Relaxed point defects in YbSe2Ca2As2Cd2 (R-3m)

Each is one defect in a periodic cell, named by the atoms that it adds and removes. Nearby atoms may have rearranged, and its site needn't be the most stable one. Unless it was free, the lattice is the bulk crystal's, which may come from another functional.

One Se vacancy (As14Ca14Cd14Se13Yb7), relaxed in r2SCAN:
62
Lattice="10.7793 -3.7341 0 -8.6234 -7.4681 0 -17.2469 -19.915 -13.941" pbc="T T T"
Yb -21.557 -27.38 -13.927
Yb -17.247 -27.388 -13.934
Yb -12.938 -27.384 -13.927
Yb -19.406 -23.646 -13.933
Yb -15.086 -23.647 -13.933
Yb -10.779 -23.649 -13.924
Yb -17.244 -19.917 -13.927
Se -19.393 -26.132 -12.307
Se -15.101 -26.133 -12.307
Se -10.777 -26.141 -12.295
Se -17.246 -22.415 -12.307
Se -12.938 -22.405 -12.295
Se -8.621 -22.401 -12.295
Se -15.09 -18.67 -12.29
Ca -12.937 -24.891 -10.601
Ca -19.402 -21.16 -10.602
Ca -15.09 -21.16 -10.601
Ca -10.777 -21.16 -10.602
Ca -6.469 -21.161 -10.601
Ca -12.934 -17.423 -10.602
Ca -8.622 -17.425 -10.609
As -17.246 -19.915 -8.872
As -12.934 -19.914 -8.876
As -8.622 -19.916 -8.873
As -4.312 -19.914 -8.874
As -10.777 -16.179 -8.874
As -6.469 -16.181 -8.873
As -2.155 -16.18 -8.873
Cd -15.09 -18.67 -7.903
Cd -10.778 -18.669 -7.907
Cd -6.467 -18.671 -7.903
Cd -12.934 -14.936 -7.904
Cd -8.622 -14.936 -7.899
Cd -4.313 -14.936 -7.904
Cd 0 -14.938 -7.901
Cd -15.088 -16.185 -5.994
Cd -10.772 -16.177 -5.996
Cd -6.474 -16.182 -5.993
Cd -2.154 -16.175 -5.993
Cd -0.001 -12.455 -5.997
Cd -8.623 -12.445 -5.994
Cd -4.318 -12.442 -5.997
As -12.931 -14.934 -5.031
As -8.622 -14.927 -5.01
As -4.316 -14.933 -5.032
As -10.772 -11.207 -5.01
As -6.475 -11.205 -5.012
As -2.155 -11.201 -5.035
As 2.155 -11.207 -5.03
Ca -6.464 -13.692 -3.292
Ca -2.155 -13.691 -3.306
Ca -8.623 -9.954 -3.292
Ca -4.311 -9.957 -3.306
Ca 0 -9.957 -3.305
Ca 4.312 -9.957 -3.309
Ca -2.158 -6.226 -3.292
Se 0.001 -12.443 -1.617
Se -6.466 -8.708 -1.617
Se -2.16 -8.715 -1.616
Se 2.159 -8.715 -1.617
Se -4.315 -4.979 -1.617
Se 4.316 -4.981 -1.616
